Relaxed structures: NbSF2

In NbSF2, every S atom was replaced by O, Se or Te. Each began in the structure of NbSF2, and the atoms and the lattice relaxed within its symmetry.

NbOF2 (P4/mmm), relaxed in PBEsol (VASP):
{"group": "P4/mmm", "cell": {"a": 4.061, "c": 3.839}, "sites": [["F", "2e", 0, 0.5, 0.5], ["Nb", "1d", 0.5, 0.5, 0.5], ["O", "1c", 0.5, 0.5, 0]]}

NbSeF2 (P4/mmm), held on the lattice of NbSF2, relaxed in PBEsol (VASP):
{"group": "P4/mmm", "cell": {"a": 4.052, "c": 4.677}, "sites": [["F", "2e", 0, 0.5, 0.5], ["Nb", "1d", 0.5, 0.5, 0.5], ["Se", "1c", 0.5, 0.5, 0]]}
